Relaxed crystal structures

RbAu4Zn4 (I4/m), relaxed in r2SCAN:
{"group": "I4/m", "cell": {"a": 9.045, "c": 4.644}, "sites": [["Rb", "2a", 0, 0, 0], ["Au", "8h", 0.1976, 0.3216, 0], ["Zn", "8h", 0.104, 0.6008, 0]]}

Y5Zn2Sb (I4/mcm), relaxed in r2SCAN:
{"group": "I4/mcm", "cell": {"a": 8.083, "c": 12.848}, "sites": [["Y", "4c", 0, 0, 0], ["Y", "16l", 0.1558, 0.6558, 0.1434], ["Zn", "8h", 0.3643, 0.8643, 0], ["Sb", "4a", 0, 0, 0.25]]}

TiNiZn3 (Pm-3m), relaxed in r2SCAN:
{"group": "Pm-3m", "cell": {"a": 5.895}, "sites": [["Ti", "3c", 0, 0.5, 0.5], ["Ni", "3d", 0.5, 0, 0], ["Zn", "1b", 0.5, 0.5, 0.5], ["Zn", "8g", 0.2245, 0.2245, 0.2245]]}

TiNiZn3 (P4/nmm), relaxed in r2SCAN:
{"group": "P4/nmm", "origin": 1, "cell": {"a": 4.289, "c": 14.692}, "sites": [["Zn", "2a", 0, 0, 0], ["Ti", "2c", 0, 0.5, 0.1098], ["Zn", "2c", 0, 0.5, 0.8991], ["Ni", "4f", 0, 0, 0.2007], ["Zn", "2c", 0, 0.5, 0.2935], ["Ti", "2c", 0, 0.5, 0.7151], ["Zn", "4f", 0, 0, 0.3949], ["Zn", "2c", 0, 0.5, 0.5085]]}

La3Pd4Zn7 (Immm), relaxed in r2SCAN:
{"group": "Immm", "cell": {"a": 4.484, "b": 9.19, "c": 12.998}, "sites": [["La", "2a", 0, 0, 0], ["La", "4i", 0, 0, 0.3099], ["Pd", "8l", 0, 0.2737, 0.1154], ["Zn", "8l", 0, 0.3489, 0.3199], ["Zn", "2d", 0.5, 0, 0.5], ["Zn", "4h", 0, 0.2152, 0.5]]}

Ni2Zn2Ge (P-3m1), relaxed in r2SCAN:
{"group": "P-3m1", "cell": {"a": 3.94, "c": 5.001}, "sites": [["Ni", "2d", "1/3", "2/3", 0.1291], ["Zn", "2d", "1/3", "2/3", 0.6253], ["Ge", "1a", 0, 0, 0]]}

Ni2Zn2Ge (P-3m1), relaxed in PBEsol:
{"group": "P-3m1", "cell": {"a": 3.93, "c": 4.98}, "sites": [["Ni", "2d", "1/3", "2/3", 0.129], ["Zn", "2d", "1/3", "2/3", 0.6248], ["Ge", "1a", 0, 0, 0]]}
